Relaxed structures from a DFT study of HfCp2Cl2 adsorbed on Si(100)-(2×1), with one Cl on each dimer atom

They can include metastable forms and reference structures, such as a clean host or a free molecule. Learned potentials proposed many of the starting structures, and made any amorphous part.

A slab (C10Cl10H26HfSi56), relaxed in r2SCAN+rVV10 with the first 32 atoms held:
103
Lattice="10.8715 0 0 0 10.8715 0 0 0 32" pbc="T T F"
H 0.805 0.805 5.004
H 6.24 0.804 5
H 1.913 1.913 5.004
H 7.35 1.914 5
H 3.523 3.523 5.004
H 8.958 3.522 5
H 4.63 4.63 5.004
H 10.068 4.632 5
H 0.804 6.24 5
H 6.241 6.241 5.004
H 7.348 7.348 5.004
H 1.914 7.35 5
H 3.522 8.958 5
H 8.959 8.959 5.004
H 4.632 10.068 5
H 10.066 10.066 5.004
Si 0 0 5.927
Si 5.436 0 5.927
Si 2.718 2.718 5.927
Si 8.154 2.718 5.927
Si 0 5.436 5.927
Si 5.436 5.436 5.927
Si 2.718 8.154 5.927
Si 8.154 8.154 5.927
Si 4.077 1.359 7.286
Si 9.513 1.359 7.286
Si 1.359 4.077 7.286
Si 6.795 4.077 7.286
Si 4.077 6.795 7.286
Si 9.513 6.795 7.286
Si 1.359 9.513 7.286
Si 6.795 9.513 7.286
Si 8.132 0.022 8.643
Si 5.458 2.696 8.64
Si 10.851 2.74 8.644
Si 8.174 5.416 8.643
Si 2.696 5.458 8.643
Si 0.022 8.132 8.64
Si 5.414 8.176 8.644
Si 2.741 10.849 8.643
Si 1.361 1.357 9.922
Si 4.079 4.077 9.919
Si 6.795 6.797 9.926
Si 9.512 9.509 9.92
Si 6.792 1.359 10.076
Si 9.511 4.079 10.076
Si 1.36 6.798 10.076
Si 4.077 9.513 10.08
Si 2.725 2.715 11.24
Si 5.434 5.435 11.245
Si 8.154 8.156 11.249
Si 0.002 10.864 11.239
Si 5.436 0.001 11.478
Si 8.149 2.72 11.469
Si 10.869 5.443 11.469
Si 2.717 8.155 11.477
Si 9.573 1.288 12.706
Si 4.013 1.426 12.732
Si 1.429 4.017 12.706
Si 6.728 4.144 12.726
Si 4.143 6.731 12.726
Si 9.448 6.863 12.731
Si 6.863 9.451 12.732
Si 1.292 9.578 12.732
Si 2.206 0.513 13.938
Si 0.497 2.221 13.899
Si 4.936 3.221 13.947
Si 3.222 4.928 13.93
Si 7.65 5.939 13.941
Si 5.941 7.652 13.94
Si 10.366 8.66 13.947
Si 8.66 10.377 13.946
Cl 10.815 2.735 15.813
Cl 8.182 0.031 15.877
Cl 2.661 0.055 15.895
Cl 5.431 2.738 15.884
Cl 2.702 5.423 15.867
Cl 8.126 5.416 15.873
Cl 5.438 8.152 15.874
Cl 10.851 8.159 15.886
H 10.798 5.215 17.306
H 1.918 2.549 18.09
H 10.671 0.91 18.156
C 10.861 5.416 18.364
Cl 8.586 2.975 18.488
H 2.119 4.984 18.832
H 8.776 6.014 18.879
C 0.323 1.301 19.014
C 1.424 2.185 18.979
C 1.141 5.289 19.169
C 9.794 5.853 19.195
Hf 10.427 3.518 19.94
C 1.786 2.482 20.322
C 10.853 1.076 20.365
C 0.782 5.607 20.502
C 10.287 5.981 20.504
H 2.601 3.116 20.634
H 10.021 0.49 20.721
C 0.898 1.793 21.172
H 1.437 5.594 21.36
H 9.712 6.255 21.373
Cl 9.228 3.463 22.014
H 0.886 1.841 22.249

A slab (C10Cl10H26HfSi56), relaxed in r2SCAN+rVV10 with the first 32 atoms held:
103
Lattice="10.8715 0 0 0 10.8715 0 0 0 32" pbc="T T F"
H 0.805 0.805 5.004
H 6.24 0.804 5
H 1.913 1.913 5.004
H 7.35 1.914 5
H 3.523 3.523 5.004
H 8.958 3.522 5
H 4.63 4.63 5.004
H 10.068 4.632 5
H 0.804 6.24 5
H 6.241 6.241 5.004
H 7.348 7.348 5.004
H 1.914 7.35 5
H 3.522 8.958 5
H 8.959 8.959 5.004
H 4.632 10.068 5
H 10.066 10.066 5.004
Si 0 0 5.927
Si 5.436 0 5.927
Si 2.718 2.718 5.927
Si 8.154 2.718 5.927
Si 0 5.436 5.927
Si 5.436 5.436 5.927
Si 2.718 8.154 5.927
Si 8.154 8.154 5.927
Si 4.077 1.359 7.286
Si 9.513 1.359 7.286
Si 1.359 4.077 7.286
Si 6.795 4.077 7.286
Si 4.077 6.795 7.286
Si 9.513 6.795 7.286
Si 1.359 9.513 7.286
Si 6.795 9.513 7.286
Si 8.132 0.023 8.64
Si 5.458 2.696 8.643
Si 10.851 2.738 8.643
Si 8.175 5.415 8.644
Si 2.696 5.458 8.641
Si 0.022 8.132 8.643
Si 5.413 8.177 8.643
Si 2.74 10.85 8.645
Si 1.359 1.358 9.927
Si 4.074 4.077 9.92
Si 6.793 6.797 9.922
Si 9.514 9.517 9.92
Si 6.795 1.356 10.076
Si 9.514 4.076 10.076
Si 1.362 6.795 10.076
Si 4.077 9.512 10.08
Si 2.719 2.719 11.246
Si 5.429 5.439 11.241
Si 8.152 8.162 11.239
Si 0 10.87 11.249
Si 5.437 -0.001 11.477
Si 8.156 2.712 11.47
Si 0.005 5.434 11.47
Si 2.717 8.153 11.478
Si 9.578 1.291 12.731
Si 4.011 1.424 12.727
Si 1.425 4.01 12.728
Si 6.725 4.136 12.707
Si 4.14 6.728 12.732
Si 9.452 6.866 12.706
Si 6.862 9.448 12.732
Si 1.291 9.575 12.732
Si 2.214 0.502 13.941
Si 0.504 2.214 13.942
Si 4.933 3.225 13.934
Si 3.218 4.932 13.949
Si 7.655 5.934 13.899
Si 5.947 7.642 13.937
Si 10.366 8.649 13.946
Si 8.659 10.366 13.948
Cl 8.206 5.421 15.814
Cl 2.718 0.001 15.874
Cl 0.025 2.733 15.874
Cl 5.453 2.731 15.87
Cl 2.722 5.416 15.885
Cl 5.494 8.104 15.894
Cl 10.846 8.123 15.877
Cl 8.174 10.868 15.887
H 8.203 2.996 17.319
H 6.286 5.767 18.123
H 8.479 7.303 18.094
C 8.128 2.82 18.381
Cl 10.496 5.168 18.445
H 6.022 3.365 18.834
H 10.181 2.13 18.911
C 6.821 6.124 18.99
C 7.963 6.954 18.975
C 9.171 2.347 19.221
C 6.983 3.019 19.179
Hf 8.652 4.722 19.927
C 6.486 5.872 20.349
C 8.354 7.191 20.31
C 8.67 2.266 20.532
C 7.324 2.707 20.52
H 9.225 7.743 20.629
H 5.652 5.284 20.698
C 7.43 6.536 21.159
H 9.229 1.978 21.407
H 6.668 2.767 21.375
Cl 9.889 4.743 21.98
H 7.472 6.511 22.236

A slab (C10Cl10H26HfSi56), relaxed in r2SCAN+rVV10 with the first 32 atoms held:
103
Lattice="10.8715 0 0 0 10.8715 0 0 0 32" pbc="T T F"
H 0.805 0.805 5.004
H 6.24 0.804 5
H 1.913 1.913 5.004
H 7.35 1.914 5
H 3.523 3.523 5.004
H 8.958 3.522 5
H 4.63 4.63 5.004
H 10.068 4.632 5
H 0.804 6.24 5
H 6.241 6.241 5.004
H 7.348 7.348 5.004
H 1.914 7.35 5
H 3.522 8.958 5
H 8.959 8.959 5.004
H 4.632 10.068 5
H 10.066 10.066 5.004
Si 0 0 5.927
Si 5.436 0 5.927
Si 2.718 2.718 5.927
Si 8.154 2.718 5.927
Si 0 5.436 5.927
Si 5.436 5.436 5.927
Si 2.718 8.154 5.927
Si 8.154 8.154 5.927
Si 4.077 1.359 7.286
Si 9.513 1.359 7.286
Si 1.359 4.077 7.286
Si 6.795 4.077 7.286
Si 4.077 6.795 7.286
Si 9.513 6.795 7.286
Si 1.359 9.513 7.286
Si 6.795 9.513 7.286
Si 8.132 0.023 8.64
Si 5.457 2.696 8.643
Si 10.851 2.738 8.643
Si 8.175 5.414 8.644
Si 2.696 5.458 8.64
Si 0.022 8.133 8.643
Si 5.413 8.177 8.642
Si 2.739 10.85 8.645
Si 1.359 1.359 9.927
Si 4.073 4.076 9.92
Si 6.793 6.796 9.921
Si 9.514 9.518 9.92
Si 6.794 1.356 10.076
Si 9.514 4.074 10.076
Si 1.362 6.795 10.076
Si 4.077 9.513 10.079
Si -0.001 0.001 11.25
Si 2.719 2.719 11.249
Si 5.429 5.437 11.239
Si 8.152 8.16 11.237
Si 5.435 0 11.478
Si 8.156 2.711 11.471
Si 0.006 5.433 11.469
Si 2.718 8.154 11.476
Si 9.578 1.293 12.735
Si 4.012 1.424 12.732
Si 1.425 4.01 12.731
Si 6.723 4.135 12.707
Si 4.139 6.726 12.729
Si 9.452 6.865 12.703
Si 6.863 9.448 12.729
Si 1.294 9.577 12.728
Si 2.213 0.502 13.944
Si 4.935 3.224 13.941
Si 3.22 4.931 13.95
Si 7.657 5.931 13.897
Si 5.948 7.638 13.929
Si 10.37 8.649 13.938
Si 8.662 10.362 13.947
Si 0.502 2.216 13.951
Cl 8.205 5.418 15.813
Cl 0.018 2.73 15.882
Cl 5.456 2.742 15.876
Cl 2.721 5.421 15.884
Cl 5.482 8.108 15.885
Cl 10.86 8.116 15.865
Cl 8.173 10.841 15.891
Cl 2.717 10.869 15.876
H 8.314 7.812 17.476
H 8.369 3.438 17.998
H 6.259 5.088 18.064
Cl 10.47 5.47 18.472
C 8.231 7.93 18.545
C 7.852 3.77 18.885
C 6.755 4.659 18.921
H 6.093 7.467 18.935
H 10.307 8.473 19.143
C 7.065 7.741 19.314
C 9.283 8.292 19.427
Hf 8.635 5.911 19.969
C 8.199 3.443 20.213
C 6.403 4.856 20.285
H 9.031 2.828 20.52
H 5.592 5.47 20.647
C 7.399 7.949 20.676
C 8.766 8.317 20.734
C 7.291 4.103 21.076
H 6.728 7.869 21.518
H 9.325 8.518 21.632
Cl 9.845 5.694 22.027
H 7.309 4.069 22.154

A slab (C10Cl10H26HfSi56), relaxed in r2SCAN+rVV10 with the first 32 atoms held:
103
Lattice="10.8715 0 0 0 10.8715 0 0 0 32" pbc="T T F"
H 0.805 0.805 5.004
H 6.24 0.804 5
H 1.913 1.913 5.004
H 7.35 1.914 5
H 3.523 3.523 5.004
H 8.958 3.522 5
H 4.63 4.63 5.004
H 10.068 4.632 5
H 0.804 6.24 5
H 6.241 6.241 5.004
H 7.348 7.348 5.004
H 1.914 7.35 5
H 3.522 8.958 5
H 8.959 8.959 5.004
H 4.632 10.068 5
H 10.066 10.066 5.004
Si 0 0 5.927
Si 5.436 0 5.927
Si 2.718 2.718 5.927
Si 8.154 2.718 5.927
Si 0 5.436 5.927
Si 5.436 5.436 5.927
Si 2.718 8.154 5.927
Si 8.154 8.154 5.927
Si 4.077 1.359 7.286
Si 9.513 1.359 7.286
Si 1.359 4.077 7.286
Si 6.795 4.077 7.286
Si 4.077 6.795 7.286
Si 9.513 6.795 7.286
Si 1.359 9.513 7.286
Si 6.795 9.513 7.286
Si 8.132 0.023 8.643
Si 5.458 2.696 8.644
Si 10.85 2.74 8.641
Si 8.176 5.414 8.643
Si 2.698 5.456 8.643
Si 0.021 8.132 8.644
Si 5.414 8.175 8.64
Si 2.74 10.85 8.643
Si 1.359 1.362 9.921
Si 4.078 4.077 9.925
Si 6.792 6.794 9.919
Si 9.511 9.514 9.923
Si 6.796 1.359 10.08
Si 9.512 4.073 10.076
Si 1.36 6.793 10.076
Si 4.08 9.513 10.076
Si 10.87 0.006 11.242
Si 2.718 2.718 11.247
Si 5.438 5.436 11.248
Si 8.146 8.155 11.24
Si 8.156 2.716 11.479
Si 0.001 5.43 11.469
Si 2.723 8.152 11.469
Si 5.438 10.87 11.476
Si 9.579 1.291 12.733
Si 4.011 1.422 12.726
Si 1.421 4.007 12.73
Si 6.732 4.143 12.73
Si 4.145 6.73 12.727
Si 9.441 6.853 12.706
Si 6.861 9.447 12.732
Si 1.299 9.581 12.71
Si 2.216 0.498 13.939
Si 4.935 3.217 13.939
Si 3.223 4.928 13.933
Si 7.654 5.942 13.942
Si 5.94 7.65 13.947
Si 10.373 8.648 13.9
Si 8.664 10.359 13.944
Si 0.504 2.211 13.95
Cl 0.023 8.115 15.817
Cl 0.017 2.698 15.888
Cl 5.434 2.72 15.873
Cl 2.736 5.425 15.876
Cl 8.164 5.463 15.88
Cl 5.439 8.136 15.885
Cl 8.203 10.82 15.893
Cl 2.712 10.861 15.87
H 2.427 8.192 17.319
H 10.7 6.159 18.012
H 9.033 8.255 18.138
C 2.632 8.106 18.375
Cl 0.162 10.377 18.648
H 2.256 5.955 18.793
C 10.315 6.613 18.913
H 3.183 10.192 18.942
C 9.416 7.699 18.979
C 2.538 6.932 19.151
C 3.051 9.161 19.23
Hf 0.736 8.459 19.974
C 10.596 6.2 20.245
C 9.163 7.98 20.339
H 0.365 5.381 20.535
C 2.857 7.264 20.49
C 3.2 8.64 20.525
H 8.561 8.79 20.719
C 9.879 7.04 21.119
H 2.862 6.588 21.332
H 3.466 9.199 21.407
Cl 0.669 9.515 22.123
H 9.907 7.006 22.197

The free adsorbate (C10Cl2H10Hf), relaxed in r2SCAN+rVV10:
23
C10Cl2H10Hf
Hf 0.671 0.105 0.054
C 0.152 -1.866 -1.403
C 1.18 -2.296 -0.524
C 0.657 -2.313 0.782
C -0.684 -1.865 0.727
C -1.001 -1.614 -0.634
H 0.251 -1.73 -2.468
H 2.195 -2.526 -0.806
H 1.201 -2.561 1.677
H -1.353 -1.761 1.568
H -1.953 -1.28 -1.012
C -0.01 2.392 -0.772
C -1.145 1.551 -0.832
C -1.512 1.224 0.501
C -0.585 1.832 1.368
C 0.351 2.549 0.579
H 0.525 2.789 -1.619
H -1.656 1.239 -1.73
H -2.349 0.612 0.796
H -0.564 1.742 2.443
H 1.21 3.084 0.95
Cl 2.091 0.181 1.983
Cl 2.329 0.515 -1.626
